Relaxed structures: I4/mmm Ca4P2O(001) on I4/mmm Rb2CaH4(001)

1 cell of Ca4P2O(001) on 1 of Rb2CaH4(001), with [100] along [010]; the film is strained by −0.5% and −0.5% in the plane and +0.4% along its normal. The learned potential PET-MAD placed the film on the substrate, for up to three pairs of terminations. DFT then relaxed up to 6 Å on each side of the interface, with the rest of the substrate held and the rest of the film rigid, and the same atoms of each slab alone.

The interface (15 Ca, 12 H, 3 O, 6 P and 6 Rb atoms), relaxed in r2SCAN+rVV10:
42
Lattice="4.459 0 0 0 4.459 0 0 0 56" pbc="T T F"
H 0 4.451 7.03
Rb 2.23 2.224 7.126
H 2.227 0.002 9.339
Ca 4.458 0.001 9.322
H 0.004 2.231 9.342
Rb 2.229 2.229 11.496
H 0 0 11.619
H 2.229 2.229 14.372
Rb 0 0 14.495
H 2.229 0 16.674
H 0 2.229 16.674
Ca 2.229 2.229 16.674
Rb 0 0 18.852
H 2.229 2.229 18.976
H 0 0 21.728
Rb 2.229 2.229 21.852
Ca 0 0.002 24.029
H 2.229 0.004 23.982
H 0.001 2.232 23.983
Rb 2.231 2.235 26.074
H 4.457 0.001 26.367
Ca 4.456 0 28.801
P 2.224 2.229 29.318
O 4.454 4.458 31.32
Ca 4.454 2.229 31.365
Ca 2.224 4.458 31.364
P 2.224 2.229 33.416
Ca 4.454 4.458 33.976
Ca 2.225 2.229 36.287
P 4.454 4.458 36.847
O 2.225 2.229 38.9
Ca 4.454 2.229 38.9
Ca 2.224 4.458 38.899
P 4.454 4.458 40.952
Ca 2.225 2.229 41.512
Ca 4.454 4.458 43.823
P 2.224 2.229 44.383
Ca 4.454 2.226 46.447
Ca 2.224 4.455 46.448
O 4.453 4.457 46.49
P 2.221 2.226 48.517
Ca 4.453 0.006 48.968

The strained slab of I4/mmm Ca4P2O(001) alone (12 Ca, 3 O and 6 P atoms), relaxed in r2SCAN+rVV10:
21
Lattice="4.459 0 0 0 4.459 0 0 0 33.6" pbc="T T F"
Ca 4.454 0.002 6.75
P 2.223 2.229 7.195
O 4.453 4.458 9.197
Ca 4.452 2.229 9.252
Ca 2.224 4.458 9.252
P 2.224 2.229 11.32
Ca 4.454 0 11.88
Ca 2.225 2.229 14.19
P 4.454 0 14.751
Ca 2.224 0 16.802
O 2.225 2.229 16.803
Ca 4.454 2.229 16.804
P 4.454 0 18.856
Ca 2.225 2.229 19.416
Ca 4.454 0 21.726
P 2.224 2.229 22.286
Ca 4.454 2.227 24.351
Ca 2.224 4.456 24.352
O 4.453 4.457 24.394
P 2.221 2.226 26.421
Ca 4.453 0.006 26.872
